Relaxed structures from a DFT study of AlMeCl2 adsorbed on bare Si(100), with buckled dimers (p(2×2))

They can include metastable forms and reference structures, such as a clean host or a free molecule. Learned potentials proposed many of the starting structures, and made any amorphous part.

A slab (AlCCl2H19Si56), relaxed in r2SCAN+rVV10 with the first 32 atoms held:
79
Lattice="10.8715 0 0 0 10.8715 0 0 0 30" pbc="T T F"
H 0.814 0.797 5.007
H 6.227 0.815 5
H 1.92 1.904 5.007
H 7.338 1.927 5
H 3.515 3.532 5.007
H 8.969 3.509 5
H 4.622 4.638 5.007
H 10.08 4.62 5
H 6.25 6.233 5.007
H 0.791 6.251 5
H 7.356 7.339 5.007
H 1.903 7.362 5
H 3.533 8.945 5
H 8.951 8.968 5.007
H 4.644 10.056 5
H 10.057 10.074 5.007
Si 0 0 5.929
Si 5.436 0 5.929
Si 2.718 2.718 5.929
Si 8.154 2.718 5.929
Si 0 5.436 5.929
Si 5.436 5.436 5.929
Si 2.718 8.154 5.929
Si 8.154 8.154 5.929
Si 4.077 1.359 7.287
Si 9.513 1.359 7.287
Si 1.359 4.077 7.287
Si 6.795 4.077 7.287
Si 4.077 6.795 7.287
Si 9.513 6.795 7.287
Si 1.359 9.513 7.287
Si 6.795 9.513 7.287
Si 8.113 0.033 8.642
Si 5.464 2.686 8.648
Si 10.834 2.759 8.634
Si 8.175 5.421 8.648
Si 0.026 8.121 8.639
Si 5.422 8.182 8.643
Si 2.741 10.858 8.644
Si 2.702 5.438 8.651
Si 1.355 1.387 9.891
Si 4.075 4.043 9.938
Si 6.801 6.809 9.934
Si 9.502 9.517 9.883
Si 6.79 1.361 10.115
Si 9.496 4.075 10.091
Si 1.358 6.774 10.082
Si 4.103 9.528 10.077
Si 10.849 0.03 11.157
Si 5.478 5.387 11.237
Si 2.721 2.677 11.285
Si 8.198 8.152 11.256
Si 2.744 8.155 11.43
Si 5.412 0.017 11.541
Si 8.139 2.727 11.517
Si 0.003 5.414 11.494
Si 1.283 9.597 12.585
Si 9.689 1.37 12.702
Si 4.133 6.717 12.724
Si 1.326 3.904 12.771
Si 6.701 4.139 12.799
Si 9.403 6.794 12.754
Si 6.888 9.472 12.784
Si 4.011 1.454 12.857
Si 3.412 4.634 13.489
Si 6.236 7.35 13.503
Si 8.871 10.307 13.748
Si 1.989 0.611 13.801
Si 10.493 8.562 13.854
Si 0.36 2.316 14.237
Si 5.03 3.141 14.181
Si 7.775 5.783 14.161
Cl 1.977 10.523 15.954
Cl 8.956 10.686 16.009
Al 0.007 9.278 16.137
C 0.056 8.586 17.942
H 0.929 7.947 18.094
H 10.037 7.99 18.152
H 0.104 9.392 18.679

A slab (AlCCl2H19Si56), relaxed in r2SCAN+rVV10 with the first 32 atoms held:
79
Lattice="10.8715 0 0 0 10.8715 0 0 0 30" pbc="T T F"
H 0.814 0.797 5.007
H 6.227 0.815 5
H 1.92 1.904 5.007
H 7.338 1.927 5
H 3.515 3.532 5.007
H 8.969 3.509 5
H 4.622 4.638 5.007
H 10.08 4.62 5
H 6.25 6.233 5.007
H 0.791 6.251 5
H 7.356 7.339 5.007
H 1.903 7.362 5
H 3.533 8.945 5
H 8.951 8.968 5.007
H 4.644 10.056 5
H 10.057 10.074 5.007
Si 0 0 5.929
Si 5.436 0 5.929
Si 2.718 2.718 5.929
Si 8.154 2.718 5.929
Si 0 5.436 5.929
Si 5.436 5.436 5.929
Si 2.718 8.154 5.929
Si 8.154 8.154 5.929
Si 4.077 1.359 7.287
Si 9.513 1.359 7.287
Si 1.359 4.077 7.287
Si 6.795 4.077 7.287
Si 4.077 6.795 7.287
Si 9.513 6.795 7.287
Si 1.359 9.513 7.287
Si 6.795 9.513 7.287
Si 8.147 0.007 8.648
Si 5.479 2.676 8.641
Si 10.833 2.762 8.641
Si 8.166 5.426 8.643
Si 2.7 5.452 8.645
Si 0.045 8.108 8.645
Si 5.394 8.193 8.64
Si 2.727 10.863 8.643
Si 1.342 1.383 9.909
Si 4.095 4.063 9.896
Si 6.777 6.814 9.904
Si 9.536 9.485 9.912
Si 6.816 1.343 10.094
Si 9.503 4.102 10.091
Si 1.371 6.776 10.11
Si 4.051 9.524 10.086
Si 0 0.003 11.236
Si 2.704 2.745 11.223
Si 5.418 5.454 11.215
Si 8.151 8.148 11.243
Si 8.174 2.718 11.489
Si 10.86 5.436 11.524
Si 2.718 8.157 11.509
Si 5.442 10.853 11.48
Si 4.027 1.44 12.706
Si 6.7 4.127 12.707
Si 4.229 6.792 12.742
Si 9.661 1.361 12.769
Si 1.375 3.939 12.759
Si 9.494 6.938 12.791
Si 6.782 9.36 12.762
Si 1.198 9.499 12.771
Si 1.967 0.697 13.498
Si 8.839 10.175 13.496
Si 7.425 6.173 13.566
Si 3.276 4.9 13.764
Si 4.946 3.197 13.96
Si 0.437 2.296 14.214
Si 5.828 7.751 14.235
Si 10.411 8.603 14.222
Cl 3.038 5.225 15.944
Al 4.877 3.66 16.374
Cl 6.555 4.923 16.772
H 3.232 2.043 17.452
C 4.173 2.507 17.759
H 4.876 1.707 18.003
H 3.983 3.07 18.676

A slab (AlCCl2H19Si56), relaxed in r2SCAN+rVV10 with the first 32 atoms held:
79
Lattice="10.8715 0 0 0 10.8715 0 0 0 30" pbc="T T F"
H 0.814 0.797 5.007
H 6.227 0.815 5
H 1.92 1.904 5.007
H 7.338 1.927 5
H 3.515 3.532 5.007
H 8.969 3.509 5
H 4.622 4.638 5.007
H 10.08 4.62 5
H 6.25 6.233 5.007
H 0.791 6.251 5
H 7.356 7.339 5.007
H 1.903 7.362 5
H 3.533 8.945 5
H 8.951 8.968 5.007
H 4.644 10.056 5
H 10.057 10.074 5.007
Si 0 0 5.929
Si 5.436 0 5.929
Si 2.718 2.718 5.929
Si 8.154 2.718 5.929
Si 0 5.436 5.929
Si 5.436 5.436 5.929
Si 2.718 8.154 5.929
Si 8.154 8.154 5.929
Si 4.077 1.359 7.287
Si 9.513 1.359 7.287
Si 1.359 4.077 7.287
Si 6.795 4.077 7.287
Si 4.077 6.795 7.287
Si 9.513 6.795 7.287
Si 1.359 9.513 7.287
Si 6.795 9.513 7.287
Si 8.124 0.021 8.638
Si 5.476 2.674 8.647
Si 10.828 2.766 8.639
Si 2.714 5.434 8.649
Si 8.167 5.426 8.646
Si 0.043 8.111 8.638
Si 5.406 8.192 8.647
Si 2.733 10.861 8.645
Si 1.349 1.392 9.896
Si 4.094 4.042 9.926
Si 6.791 6.814 9.922
Si 9.516 9.498 9.874
Si 6.802 1.344 10.112
Si 9.486 4.091 10.098
Si 1.375 6.766 10.087
Si 4.078 9.537 10.093
Si 10.804 0.061 11.158
Si 5.439 5.436 11.235
Si 8.156 8.182 11.233
Si 2.718 2.701 11.268
Si 8.155 2.716 11.514
Si 0.02 5.409 11.5
Si 2.734 8.141 11.467
Si 5.437 10.866 11.535
Si 1.224 9.603 12.579
Si 9.649 1.332 12.748
Si 9.478 6.879 12.73
Si 4.05 1.482 12.802
Si 1.341 3.899 12.792
Si 6.63 4.062 12.773
Si 4.218 6.781 12.757
Si 6.863 9.394 12.766
Si 3.39 4.731 13.514
Si 7.404 6.131 13.511
Si 2.019 0.659 13.676
Si 10.299 8.746 13.916
Si 8.605 10.469 13.963
Si 4.971 3.16 14.226
Si 5.873 7.736 14.173
Si 0.374 2.285 14.257
Al 1.238 8.547 15.429
C 8.136 0.069 15.723
H 7.349 0.828 15.694
Cl 2.415 10.342 15.899
Cl 2.195 6.843 16.181
H 8.991 0.489 16.256
H 7.758 10.077 16.272

A slab (AlCCl2H19Si56), relaxed in r2SCAN+rVV10 with the first 32 atoms held:
79
Lattice="10.8715 0 0 0 10.8715 0 0 0 30" pbc="T T F"
H 0.814 0.797 5.007
H 6.227 0.815 5
H 1.92 1.904 5.007
H 7.338 1.927 5
H 3.515 3.532 5.007
H 8.969 3.509 5
H 4.622 4.638 5.007
H 10.08 4.62 5
H 6.25 6.233 5.007
H 0.791 6.251 5
H 7.356 7.339 5.007
H 1.903 7.362 5
H 3.533 8.945 5
H 8.951 8.968 5.007
H 4.644 10.056 5
H 10.057 10.074 5.007
Si 0 0 5.929
Si 5.436 0 5.929
Si 2.718 2.718 5.929
Si 8.154 2.718 5.929
Si 0 5.436 5.929
Si 5.436 5.436 5.929
Si 2.718 8.154 5.929
Si 8.154 8.154 5.929
Si 4.077 1.359 7.287
Si 9.513 1.359 7.287
Si 1.359 4.077 7.287
Si 6.795 4.077 7.287
Si 4.077 6.795 7.287
Si 9.513 6.795 7.287
Si 1.359 9.513 7.287
Si 6.795 9.513 7.287
Si 8.149 0.007 8.645
Si 5.479 2.675 8.636
Si 10.831 2.761 8.643
Si 8.164 5.426 8.648
Si 2.699 5.457 8.64
Si 0.046 8.108 8.643
Si 5.395 8.191 8.646
Si 2.73 10.858 8.646
Si 1.339 1.376 9.906
Si 4.094 4.064 9.882
Si 6.774 6.808 9.918
Si 9.539 9.488 9.907
Si 6.815 1.341 10.089
Si 9.503 4.104 10.097
Si 1.375 6.781 10.109
Si 4.051 9.519 10.098
Si 0.003 -0.001 11.238
Si 2.685 2.763 11.198
Si 5.402 5.448 11.221
Si 8.154 8.156 11.236
Si 8.17 2.709 11.489
Si 0.003 5.437 11.522
Si 2.72 8.148 11.528
Si 5.441 10.862 11.484
Si 4.021 1.483 12.674
Si 6.705 4.13 12.706
Si 9.663 1.356 12.76
Si 1.408 3.956 12.757
Si 4.189 6.729 12.767
Si 9.527 6.965 12.778
Si 6.797 9.37 12.76
Si 1.205 9.512 12.782
Si 1.974 0.718 13.505
Si 7.453 6.196 13.496
Si 8.838 10.192 13.531
Si 4.886 3.3 13.949
Si 3.149 4.981 13.988
Si 0.43 2.313 14.189
Si 5.845 7.718 14.179
Si 10.426 8.612 14.25
Al 5.417 1.817 15.743
C 2.666 5.444 15.745
H 1.876 6.199 15.721
Cl 7.361 1.048 16.021
H 2.289 4.572 16.284
H 3.517 5.858 16.288
Cl 3.894 0.94 16.881

A slab (AlCCl2H19Si56), relaxed in r2SCAN+rVV10 with the first 32 atoms held:
79
Lattice="10.8715 0 0 0 10.8715 0 0 0 30" pbc="T T F"
H 0.814 0.797 5.007
H 6.227 0.815 5
H 1.92 1.904 5.007
H 7.338 1.927 5
H 3.515 3.532 5.007
H 8.969 3.509 5
H 4.622 4.638 5.007
H 10.08 4.62 5
H 6.25 6.233 5.007
H 0.791 6.251 5
H 7.356 7.339 5.007
H 1.903 7.362 5
H 3.533 8.945 5
H 8.951 8.968 5.007
H 4.644 10.056 5
H 10.057 10.074 5.007
Si 0 0 5.929
Si 5.436 0 5.929
Si 2.718 2.718 5.929
Si 8.154 2.718 5.929
Si 0 5.436 5.929
Si 5.436 5.436 5.929
Si 2.718 8.154 5.929
Si 8.154 8.154 5.929
Si 4.077 1.359 7.287
Si 9.513 1.359 7.287
Si 1.359 4.077 7.287
Si 6.795 4.077 7.287
Si 4.077 6.795 7.287
Si 9.513 6.795 7.287
Si 1.359 9.513 7.287
Si 6.795 9.513 7.287
Si 8.148 0.005 8.645
Si 5.479 2.675 8.636
Si 10.835 2.759 8.646
Si 8.167 5.424 8.646
Si 2.697 5.455 8.64
Si 0.046 8.108 8.643
Si 5.393 8.195 8.643
Si 2.728 10.861 8.648
Si 1.346 1.38 9.917
Si 4.09 4.06 9.882
Si 6.778 6.814 9.906
Si 9.537 9.486 9.907
Si 6.813 1.338 10.089
Si 9.507 4.103 10.098
Si 1.373 6.779 10.109
Si 4.05 9.522 10.098
Si 10.869 0 11.236
Si 2.706 2.751 11.22
Si 5.39 5.469 11.198
Si 8.154 8.15 11.238
Si 8.163 2.712 11.484
Si 0.006 5.434 11.527
Si 2.716 8.151 11.523
Si 5.445 10.855 11.489
Si 4.024 1.448 12.706
Si 6.67 4.133 12.673
Si 9.655 1.356 12.76
Si 1.425 3.963 12.766
Si 4.197 6.745 12.759
Si 9.513 6.948 12.783
Si 6.798 9.362 12.76
Si 1.188 9.498 12.779
Si 1.958 0.7 13.496
Si 7.436 6.179 13.505
Si 8.833 10.187 13.531
Si 4.854 3.267 13.949
Si 3.172 5.003 13.988
Si 0.436 2.309 14.178
Si 5.841 7.723 14.19
Si 10.413 8.599 14.25
Al 6.346 2.737 15.735
C 2.702 5.48 15.745
H 1.943 6.266 15.721
Cl 7.114 0.793 16.016
H 2.289 4.624 16.283
H 3.569 5.858 16.289
Cl 7.237 4.261 16.861
